Relaxed point defects in GaAlTe2 (P-6m2)

Each is one defect in a periodic cell, named by the atoms that it adds and removes. Nearby atoms may have rearranged, and its site needn't be the most stable one. Unless it was free, the lattice is the bulk crystal's, which may come from another functional.

One interstitial Ga atom (Al14Ga15Te28, charge +1), relaxed in r2SCAN+rVV10:
57
Lattice="8.1592 7.0661 0 -2.0398 10.5991 0 0 0 17.0869" pbc="T T T"
Ga -2.032 10.599 0.983
Ga 2.049 3.595 1.117
Ga 0.072 7.037 1.116
Ga 4.047 7.03 1.123
Ga 2.104 10.556 1.12
Ga 6.143 10.663 1.117
Ga 4.034 14.109 1.112
Te 6.11 8.256 2.298
Te 0.009 11.779 2.29
Te 6.124 15.296 2.285
Te 0.008 4.713 2.425
Te 4.078 4.712 2.426
Te 2.044 8.24 2.43
Te 4.083 11.781 2.409
Ga 8.153 7.063 4.213
Te 4.076 9.43 6.028
Te 2.036 12.954 6.017
Te 6.11 12.957 6.026
Te 2.036 5.887 6.051
Te 0 2.373 6.19
Te 6.103 5.889 6.196
Te 0.01 9.413 6.181
Al 2.095 3.558 7.361
Al -0.021 7 7.358
Al 4.006 7.117 7.359
Al 2.081 10.642 7.351
Al 6.052 10.635 7.353
Al 4.065 14.061 7.351
Al 8.152 7.069 7.483
Al 2.049 3.535 9.919
Al -0.024 7.042 9.913
Al 4.043 7.083 9.913
Al 2.039 10.612 9.911
Al 6.09 10.616 9.911
Al 4.056 14.105 9.913
Al 8.144 7.063 10.009
Te -0.009 2.386 11.168
Te 2.03 5.887 11.173
Te 6.078 5.869 11.161
Te 0.021 9.401 11.168
Te 4.076 9.428 11.174
Te 2.033 12.944 11.192
Te 6.105 12.958 11.185
Te 0.005 4.709 14.532
Te 4.086 4.722 14.527
Te 2.044 8.246 14.533
Te 6.092 8.265 14.526
Te 0.036 11.798 14.526
Te 4.084 11.779 14.54
Te 6.124 15.283 14.525
Ga -2.025 10.605 15.667
Ga 2.06 3.55 15.777
Ga 0.026 7.059 15.777
Ga 4.084 7.061 15.783
Ga 2.066 10.591 15.783
Ga 6.138 10.613 15.783
Ga 4.082 14.134 15.776

Ga in place of one Te atom (Al14Ga15Te27, charge -1), relaxed in r2SCAN+rVV10:
56
Lattice="8.1592 7.0661 0 -2.0398 10.5991 0 0 0 17.0869" pbc="T T T"
Ga -0.021 7.101 1.214
Ga 4.098 7.076 1.211
Ga 6.153 10.603 1.224
Ga 4.073 14.087 1.216
Ga 2.005 10.606 1.347
Ga 0.021 0.032 1.373
Ga 2.066 3.511 1.376
Ga 0.003 11.787 1.937
Te 4.129 4.748 2.477
Te -0.016 4.767 2.463
Te 2.033 8.198 2.466
Te 6.071 8.277 2.496
Te 4.105 11.75 2.479
Te 6.07 15.292 2.466
Te 0.013 2.349 5.956
Te 2.042 5.883 5.981
Te 6.124 5.889 5.984
Te 0.001 9.435 5.952
Te 4.08 9.421 5.986
Te 2.026 12.948 5.953
Te 6.118 12.954 5.984
Al -0.001 0.004 7.245
Al 2.031 3.528 7.247
Al -0.006 7.076 7.235
Al 4.071 7.065 7.248
Al 2.027 10.603 7.244
Al 6.122 10.594 7.24
Al 4.059 14.127 7.237
Al 0 0.005 9.808
Al 2.033 3.527 9.809
Al -0.006 7.075 9.798
Al 4.069 7.067 9.805
Al 2.027 10.604 9.807
Al 6.119 10.594 9.802
Al 4.061 14.127 9.799
Te 0.004 2.356 11.086
Te 2.037 5.886 11.07
Te 6.122 5.887 11.063
Te 0.002 9.421 11.083
Te 4.079 9.423 11.069
Te 2.039 12.953 11.088
Te 6.12 12.955 11.061
Te 0.005 4.715 14.636
Te 4.08 4.706 14.632
Te 2.036 8.237 14.619
Te 6.122 8.249 14.615
Te 4.08 11.755 14.625
Te 6.103 15.326 14.627
Te -0.005 11.78 14.739
Ga -0.005 7.079 15.871
Ga 4.098 7.068 15.869
Ga 6.137 10.594 15.879
Ga 4.087 14.11 15.871
Ga 2.055 3.577 15.999
Ga 8.123 7.052 15.996
Ga 2.085 10.562 15.979
